Relaxed structures: amorphous Ga12Sb7Te43S38

A learned potential made each cell by melting and quenching, and DFT then relaxed it at 0 K.

A cell of the glass, with its volume free (Ga11S37Sb7Te42), relaxed in r2SCAN+rVV10:
97
Lattice="14.2341 0 0 0 14.2341 0 0 0 14.2341" pbc="T T T"
S 14.159 1.782 0.659
S 13.833 8.805 0.715
S 9.682 3.744 0.912
Te 4.603 8.564 0.907
S 14.217 12.535 0.885
Ga 1.161 7.262 1.134
S 3.335 10.545 1.108
Te 7.849 7.013 1.183
S 0.098 5.287 1.341
Ga 12.038 12.287 1.365
Sb 1.654 3.422 1.554
Te 6.786 4.313 1.641
S 10.988 0.029 1.896
S 4.572 5.355 1.886
Te 6.31 13.391 2.296
Te 7.968 11.259 2.424
Ga 12.81 1.209 2.559
Te 10.154 7.047 2.776
Ga 13.362 9.472 2.827
S 11.511 10.74 2.908
Ga 0.672 12.846 2.991
S 2.335 7.636 3.13
S 2.891 13.587 3.081
Ga 10.076 3.569 3.158
Ga 2.689 9.953 3.243
S 12.319 3.293 3.363
Te 6.218 9.204 3.591
S 8.751 1.703 3.681
Te 4.94 2.697 3.696
S 12.898 7.552 4
S 0.743 10.753 4.038
S 13.804 0.108 4.24
S 9.492 5.375 4.366
S 4.486 10.578 4.559
Ga 0.69 6.831 4.691
Te 9.712 13.05 4.733
S 1.357 4.662 4.791
Te 2.894 0.887 4.923
Te 7.127 2.122 5.369
Te 4.674 6.937 5.419
Sb 13.758 3.301 5.714
Te 6.83 13.463 5.888
S 6.772 6.011 5.959
Te 10.879 0.828 6.394
S 12.397 5.165 6.544
Te 13.108 9.132 6.544
S 1.03 7.966 6.614
Te 10.187 11.069 6.663
Te 7.221 10.253 7.052
Te 4.253 14.049 7.129
S 4.255 3.846 7.577
Te 4.659 8.734 7.642
Te 12.426 12.956 7.578
Te 9.733 4.334 7.775
S 1.529 11.833 7.901
Ga 6.037 5.207 7.976
Te 0.849 14.159 8.149
S 0.687 3.306 8.217
Sb 2.328 5.231 8.27
Te 10.035 7.273 8.531
Ga 13.054 4.654 8.699
Te 8.786 0.107 8.788
Te 13.919 10.478 8.845
S 7.662 4.001 9.06
S 5.42 7.126 9.22
S 11.219 3.502 9.496
Te 10.393 10.075 9.748
S 13.789 6.453 9.832
Te 7.683 10.481 9.846
Te 6.302 13.679 10.142
Te 10.882 13.295 10.315
Te 4.956 1.87 10.4
S 2.793 4.787 10.629
S 2.626 9.648 10.638
Te 9.303 6.511 11.062
Te 2.342 14.057 11.305
S 13.853 3.137 11.515
Te 0.02 12.49 11.584
Sb 0.698 5.369 11.746
Te 4.38 10.979 11.673
S 8.316 2.434 12.12
Te 5.992 5.455 12.327
Te 0.981 10.023 12.406
Te 9.189 12.565 12.6
Te 11.416 7.248 12.677
Te 6.165 9.246 12.848
S 11.363 1.308 12.866
Sb 6.035 2.646 12.935
S 2.614 3.578 13.538
S 11.092 11.36 13.52
Sb 12.533 3.315 13.567
S 2.719 7.36 13.642
Te 5.833 13.498 13.73
Ga 3.939 5.38 13.882
Te 3.116 14.094 14.005
Te 9.839 8.989 14.068
Sb 9.259 1.442 14.178

A cell of the glass, with its volume free (Ga13S39Sb7Te44), relaxed in r2SCAN+rVV10:
103
Lattice="14.4715 0 0 0 14.4715 0 0 0 14.4715" pbc="T T T"
Ga 13.369 14.284 0.146
S 5.976 1.438 0.214
Sb 2.498 13.797 0.49
S 14.068 4.214 0.601
Ga 10.72 1.965 0.847
Te 10.555 6.682 0.824
S 10.409 9.097 1.002
S 3.822 11.816 1.026
S 0.316 12.708 0.985
S 9.14 0.301 1.204
Te 12.569 10.126 1.215
Te 6.421 7.558 1.319
Te 4.425 4.343 1.73
S 9.66 3.697 1.794
S 12.512 1.022 2.023
Te 3.291 6.976 1.986
Te 0.373 6.855 2.092
Te 6.772 10.142 2.282
Ga 13.617 2.974 2.401
Sb 8.067 2.058 2.74
S 3.041 0.215 2.823
S 6.512 13.659 2.927
Te 1.329 9.203 3.236
Sb 4.308 12.606 3.309
Te 7.623 6.09 3.528
Te 9.758 11.682 3.454
S 12.379 4.242 3.941
S 0.795 2.907 4.06
Te 0.94 12.786 4.087
S 9.684 1.334 4.438
Te 3.272 3.294 4.39
Te 10.523 7.045 4.441
Sb 0.03 5.437 4.818
Te 4.684 8.994 4.755
Te 13.417 10.978 4.93
Te 7.646 12.853 5.004
Te 11.582 13.1 5.058
S 3.064 5.392 5.241
Sb 8.86 9.217 5.269
S 12.825 7.597 5.355
S 6.452 2.624 5.898
Te 6.13 6.558 5.95
Ga 11.87 3.434 6.138
S 2.2 13.114 6.153
Te 5.301 0.536 6.282
Ga 8.634 2.046 6.323
Te 2.26 8.648 6.329
S 9.694 4.154 6.44
S 12.159 1.368 6.943
S 2.101 2.402 7.029
S 10.395 9.996 7.024
Te 5.817 10.445 6.972
Te 0.778 0.43 7.063
S 7.896 7.561 7.085
S 13.511 4.562 7.274
Te 9.729 12.316 7.432
Ga 12.766 6.707 7.499
S 8.739 0.719 8.144
Te 4.382 8.351 8.386
S 4.988 0.518 8.648
Ga 9.775 5.075 8.566
Te 0.294 7.979 8.689
Te 0.032 12.045 8.664
Ga 10.836 1.365 8.796
Ga 3.537 2.288 8.835
S 4.571 4.302 8.772
S 10.947 6.965 8.763
Te 2.585 5.653 9.108
S 7.685 5.307 9.359
Te 7.412 11.696 9.389
Te 12.93 9.958 9.523
S 10.446 3.345 10.004
Te 8.807 9.443 10.103
Te 3.552 10.841 10.168
S 11.833 14.426 10.243
Sb 7.952 3.061 10.516
S 2.369 2.12 10.792
Te 0.192 13.534 10.941
Ga 1.64 4.246 11.123
S 13.814 4.336 11.34
Te 6.786 7.449 11.327
S 8.631 0.478 11.83
Te 2.855 12.943 11.805
Te 2.903 8.595 11.885
Te 10.333 10.939 11.866
Ga 10.866 0.374 12.213
Te 13.454 7.023 12.335
Te 10.772 6.538 12.527
Te 4.65 2.013 12.729
Te 5.798 4.813 12.667
S 8.048 3.998 12.823
Te 13.323 9.987 12.876
S 2.495 5.136 13.082
S 11.186 2.535 13.164
Ga 13.431 3.04 13.173
Te 5.594 9.212 13.164
S 0.175 1.132 13.282
S 6.627 12.63 13.512
Ga 7.685 0.173 13.846
S 11.514 13.321 13.763
Te 1.575 9.869 13.882
Te 8.129 10.933 14.171
Sb 2.463 3.134 14.448

A cell of the glass, with its volume free (Ga11S37Sb7Te42), relaxed in r2SCAN+rVV10:
97
Lattice="14.2387 0 0 0 14.2387 0 0 0 14.2387" pbc="T T T"
Te 13.969 5.548 0.136
Te 1.203 7.924 0.349
Te 13.554 9.967 0.435
Te 9.302 6.004 0.689
Te 13.89 1.737 0.818
Ga 7.956 0.695 1.03
Te 3.588 2.766 0.95
S 10.127 14.104 1.048
S 6.896 12.812 1.064
S 9.912 10.236 1.327
Te 10.488 3.657 1.396
Te 3.716 0.079 1.503
Te 4.668 6.976 1.516
Ga 9.024 12.178 1.802
Te 0.907 11.596 2.447
Te 0.19 4.053 2.491
Te 3.099 9.085 2.615
S 11.471 7.433 2.67
S 7.665 1.91 2.892
Sb 12.78 0.142 3.153
Ga 9.857 8.994 3.242
S 7.753 8.093 3.507
S 0.715 1.096 3.787
Te 5.225 10.551 3.789
Te 5.58 0.438 3.933
S 8.753 12.835 4.048
S 11.258 1.858 4.125
S 4.227 2.405 4.245
Ga 9.254 0.848 4.29
Te 13.488 10.378 4.27
Te 11.1 5.869 4.449
Te 0.874 6.516 4.414
Te 3.491 12.507 4.553
S 4.518 5.967 4.692
S 7.79 4.642 4.819
Ga 5.586 4.001 5.218
S 10.599 9.751 5.249
Sb 7.88 7.136 5.722
Te 1.95 4.34 5.905
Ga 9.157 11.346 5.854
Ga 0.212 1.151 6
S 12.663 13.897 6.042
S 5.377 7.155 6.135
S 8.103 1.321 6.227
Te 13.003 6.848 6.184
S 7.221 10.282 6.465
Te 13.996 11.887 6.547
S 14.114 3.329 6.65
Ga 8.588 3.525 6.736
Te 2.109 9.282 6.862
S 1.941 0.319 7.244
S 5.43 3.276 7.35
S 10.68 3.847 7.363
S 9.903 12.455 7.69
Te 3.764 11.265 8.093
Ga 8.48 14.185 8.082
S 7.008 4.26 8.208
Te 12.198 9.438 8.404
Te 2.226 2.385 8.522
S 6.489 13.221 8.599
Te 2.638 7.171 8.651
Te 10.922 7.063 8.815
Sb 7.492 11.026 8.832
Ga 10.546 2.724 9.334
S 5.192 9.962 9.439
S 4.086 1.393 9.697
S 12.705 2.029 9.668
Te 12.524 13.872 9.75
S 8.961 1.242 9.856
S 3.774 4.86 9.885
Te 13.077 5.498 9.868
Te 1.688 12.051 10.115
Te 6.767 6.863 10.207
Te 0.632 7.437 10.64
Te 11.655 10.594 10.856
Te 10.114 4.608 11.32
Te 7.303 4.296 11.352
Te 8.663 8.255 11.541
S 1.144 3.119 11.695
S 2.424 10.447 11.726
Sb 2.862 1.256 11.815
S 4.982 13.089 11.923
Sb 2.755 4.944 12.021
Te 14.003 13.565 12.088
S 8.802 12.15 12.205
Te 12.154 8.473 12.507
Sb 10.237 14.105 12.66
S 4.48 2.93 12.884
Ga 6.984 13.259 12.969
S 7.654 1.236 13.121
Te 4.652 7.995 13.156
Te 11.922 2.871 13.339
Te 6.916 9.483 13.433
Sb 3.789 11.616 13.472
S 12.266 12.651 13.492
Te 6.956 4.849 14.115
S 1.982 13.181 14.136

A cell of the glass, with its volume free (Ga13S39Sb7Te44), relaxed in r2SCAN+rVV10:
103
Lattice="14.4687 0 0 0 14.4687 0 0 0 14.4687" pbc="T T T"
Te 4.306 3.339 0.271
S 10.126 5.365 0.309
S 9.137 1.93 0.678
S 12.97 2.776 0.757
Te 13.121 6.013 1.057
Te 7.65 12.886 1.097
Ga 10.773 3.407 1.271
Sb 11.446 13.741 1.271
Te 8.443 8.956 1.644
Sb 5.229 5.897 1.767
Te 1.318 9.362 1.767
Ga 3.597 12.516 1.795
Te 1.262 5.553 2.002
Te 12.866 8.626 2.131
S 3.866 10.213 2.105
S 1.349 12.69 2.099
S 6.974 4.455 2.591
Te 9.101 0.497 2.664
S 11.582 11.783 2.763
S 6.569 8.001 3.078
Te 5.22 14.026 3.147
Sb 13.64 2.746 3.173
S 2.042 1.765 3.26
S 13.17 0.377 3.543
S 11.056 3.2 3.571
Ga 0.937 14.284 3.626
S 9.908 6.875 3.658
Te 9.15 11.639 3.729
Ga 7.791 6.149 3.891
S 3.934 4.554 4.524
Te 1.141 9.028 4.48
Ga 11.072 5.238 4.635
Te 3.734 10.167 4.65
Te 6.317 11.959 4.833
S 13.217 6.089 4.978
S 6.97 2.105 5.279
Te 11.418 9.583 5.561
Sb 2.855 1.317 5.661
Ga 5.774 3.937 5.707
Te 13.583 11.304 5.673
S 1.539 13.742 5.744
Te 10.587 13.885 5.84
S 7.244 5.676 6.063
Te 7.44 9.322 6.218
S 1.121 3.043 6.475
Ga 2.817 4.635 6.486
S 10.393 4.52 6.674
Te 12.809 7.366 6.947
Te 5.415 7.571 6.95
S 1.967 6.577 7.211
S 10.058 1.14 7.33
Ga 7.844 1.877 7.319
Te 10.099 6.674 7.588
Te 3.366 9.567 7.722
S 4.663 3.994 7.816
Te 10.303 11.843 8.078
Te 4.48 12.034 8.067
Te 0.078 10.788 8.236
S 13.35 4.973 8.299
S 6.34 0.461 8.441
S 2.75 0.758 8.592
Ga 1.233 2.412 8.746
S 8.009 3.546 8.913
Te 8.224 9.919 8.871
Ga 4.607 1.988 8.978
Ga 0.92 5.777 9.075
Te 13.916 13.581 9.147
S 13.563 1.752 9.248
S 9.748 13.472 9.675
Te 7.222 7.199 9.82
S 1.891 4.063 10.165
Te 11.761 4.955 10.186
S 0.54 7.653 10.322
S 8.769 2.33 10.408
Te 12.014 9.743 10.461
Ga 6.912 0.999 10.64
Te 4.01 12.378 10.773
Te 3.976 6.171 10.966
S 5.062 2.216 11.2
Te 1.428 11.427 11.216
Sb 11.858 13.249 11.241
Te 5.111 8.678 11.275
Ga 13.479 2.107 11.539
Te 9.186 7.262 11.875
Te 9.546 10.098 11.873
S 7.017 13.541 11.866
S 13.218 4.358 11.974
S 11.623 0.997 12.207
S 1.071 1.403 12.266
Sb 1.552 6.928 12.404
Te 12.847 8.148 12.652
Te 9.326 4.164 12.774
Te 6.278 4.683 12.756
Te 2.694 9.504 12.989
Te 13.721 12.467 13.757
Sb 5.872 14.455 13.801
S 4.174 12.7 14.007
S 6.446 6.62 14.149
S 9.707 12.713 14.213
Te 0.955 0.066 14.307
Te 6.902 10.239 14.299
Te 1.6 3.687 14.427
Te 11.344 9.776 14.393

A cell of the glass, with its volume free (Ga11S37Sb7Te42), relaxed in r2SCAN+rVV10:
97
Lattice="14.3095 0 0 0 14.3095 0 0 0 14.3095" pbc="T T T"
S 9.669 0.828 0.023
S 13.227 1.609 0.099
Sb 1.814 6.646 0.068
Te 7.121 3.515 0.363
Te 4.391 3.411 0.642
Te 7.54 11.814 0.634
Te 1.087 12.78 0.57
S 11.03 10.648 0.651
Te 4.052 12.067 0.889
Te 12.66 13.72 0.929
Te 4.268 9.287 1.549
Te 0.382 10.295 1.717
Te 12.448 5.346 1.785
S 5.029 6.308 2.07
Sb 10.433 8.647 2.109
Ga 9.551 1.247 2.249
S 6.979 6.733 2.497
S 7.774 2.508 2.92
Te 13.017 7.875 3.042
S 11.515 1.913 3.136
Te 1.479 2.515 3.138
Te 10.016 5.42 3.081
S 4.932 0.038 3.296
S 8.904 13.588 3.345
S 1.943 4.821 3.515
Te 6.827 8.89 3.662
Ga 7.02 0.592 3.905
Te 12.85 12.695 4.103
S 10.087 10.081 4.15
S 2.448 11.897 4.931
S 0.062 1.894 5.037
Te 10.58 3.308 4.957
S 6.238 11.608 4.974
Ga 10.537 13.584 4.977
Sb 3.307 9.471 5.074
Te 12.291 10.21 5.17
S 7.266 4.688 5.409
Ga 3.242 4.882 5.436
S 4.469 6.773 5.357
S 0.966 8.796 5.433
Sb 4.407 13.28 5.474
Sb 13.395 4.185 5.611
S 4.031 2.821 5.908
Te 8.504 8.539 6.046
S 6.96 0.832 6.226
S 10.869 0.955 6.519
Ga 6.179 3.068 6.532
S 12.547 6.904 6.679
Ga 7.552 11.072 6.71
S 9.506 12.326 6.7
S 1.566 5.211 7.014
Ga 0.494 7.291 7.063
Ga 8.883 0.19 7.314
Te 1.715 1.216 7.251
S 4.135 9.601 7.367
S 9.978 4.71 7.531
Ga 7.771 5.286 7.515
Ga 4.825 7.428 7.491
S 13.078 3.486 7.948
S 7.199 7.501 7.93
Te 13.989 13.738 7.996
Te 1.105 11.363 8.327
S 6.8 3.545 8.668
Sb 11.952 5.577 8.675
Te 3.787 12.413 8.922
S 7.253 10.845 8.958
Ga 2.246 5.891 9.213
S 4.436 6.288 9.335
S 0.806 7.647 9.255
S 8.654 0.19 9.543
Te 2.825 0.544 9.792
Te 11.055 11.514 9.769
Te 6.779 13.012 9.912
Te 12.028 9.085 10.583
Te 9.583 7.667 10.709
S 2.015 4.247 10.759
Te 11.76 1.029 10.87
Te 5.139 2.324 10.865
Te 0.279 11.239 11.064
Te 9.161 3.393 11.183
Sb 14.274 4.82 11.889
Te 2.486 9.836 11.913
Te 6.725 4.503 11.975
S 6.046 9.089 12.059
Te 10.916 13.053 12.12
Te 14.202 1.373 12.197
Te 4.002 12.117 12.379
S 0.442 7.294 12.484
S 3.784 6.634 12.773
Te 8.105 10.055 12.843
Te 3.871 1.3 13.248
Te 10.653 4.293 13.368
Te 9.61 6.883 13.35
Te 12.979 9.703 13.908
Te 7.368 0.124 14.017
Te 5.651 7.528 14.004
S 0.938 4.355 14.145

A cell of the glass, with its volume free (Ga13S39Sb7Te44), relaxed in r2SCAN+rVV10:
103
Lattice="14.6029 0 0 0 14.6029 0 0 0 14.6029" pbc="T T T"
Te 0.122 0.11 0.051
Sb 7.043 2.262 0.142
S 9.174 1.021 0.398
Te 12.063 3.285 0.442
S 8.91 12.139 0.409
Te 7.467 6.05 0.563
Te 2.862 14.484 0.665
Te 0.128 2.793 0.892
S 5.947 14.508 0.902
Te 13.637 6.293 1.362
S 3.205 5.87 1.464
Te 10.118 8.994 1.541
Ga 8.08 13.862 1.528
Te 13.115 12.058 1.698
Te 0.955 8.07 2.331
Te 6.634 9.747 2.278
S 6.91 2.966 2.518
S 3.255 2.351 2.759
Te 9.72 6.538 2.788
Te 11.694 14.226 2.847
S 3.002 10.754 3.02
Te 12.005 10.089 3.277
Sb 5.775 0.887 3.421
Ga 3.142 4.554 3.35
Sb 1.59 12.778 3.497
Te 5.246 11.616 3.726
S 6.374 7.948 3.839
S 8.131 14.425 3.76
Te 9.645 3.151 3.857
Te 12.488 6.364 3.921
Te 12.421 3.409 4.107
S 0.152 0.844 4.211
S 1.035 4.929 4.182
Ga 2.33 1.331 4.576
S 4.879 5.112 4.692
Te 8.355 12.084 4.794
S 3.307 13.912 4.934
S 0.356 11.863 5.419
Te 11.593 13.682 5.5
S 9.358 9.548 5.679
Ga 7.321 8.589 5.829
S 6.297 1.687 5.872
Ga 4.893 3.416 6.189
S 13.303 3.363 6.34
Sb 14.315 14.117 6.253
S 2.757 2.536 6.516
Te 3.296 6.866 6.495
Te 13.146 8.817 6.502
Sb 1.224 4.589 6.572
S 7.37 6.449 6.701
Te 8.646 2.58 6.784
Ga 7.161 12.006 7.213
S 6.1 9.928 7.328
S 10.951 5.772 7.586
Ga 9.962 10.036 7.846
Ga 5.41 6.308 7.975
S 12.183 10.445 7.974
Te 11.151 3.422 8.117
S 5.806 13.511 8.168
S 5.585 4.076 8.262
Te 14.062 6.958 8.307
Te 3.634 12.42 8.313
Ga 8.92 6.36 8.419
S 9.05 12.035 8.532
S 2.628 14.572 8.581
Te 2.022 7.859 8.858
S 0.681 11.984 8.907
S 9.1 8.464 9.333
Ga 6.857 9.153 9.431
S 11.818 13.495 9.487
Te 13.24 0.818 9.669
Te 8.824 2.898 9.809
S 5.339 7.539 9.832
Te 0.53 3.528 9.969
Te 3.67 3.335 10.093
S 8.226 5.175 10.241
S 5.591 1.765 10.48
Sb 1.114 13.876 10.495
Sb 0.091 10.298 10.578
Ga 8.626 11.853 10.881
S 6.806 10.513 11.201
Te 12.929 4.822 11.254
S 2.413 10.011 11.445
Te 3.616 12.203 11.572
Ga 11.945 12.611 11.581
S 8.206 13.962 11.597
S 10.486 10.913 11.781
Te 2.159 2.001 12.038
S 14.117 12.043 12.209
Te 4.717 0.575 12.348
Te 10.623 6.534 12.29
Te 12.095 2.195 12.377
Te 4.269 6.024 12.418
Te 0.226 6.877 12.816
Te 7.567 8.108 13.19
Te 12.402 8.272 13.284
S 11.666 14.178 13.259
Ga 9.408 13.768 13.471
Te 4.909 8.287 14.02
S 8.724 4.289 14.231
Te 1.326 9.095 14.361
Te 3.157 11.921 14.413
Te 4.176 4.283 14.546
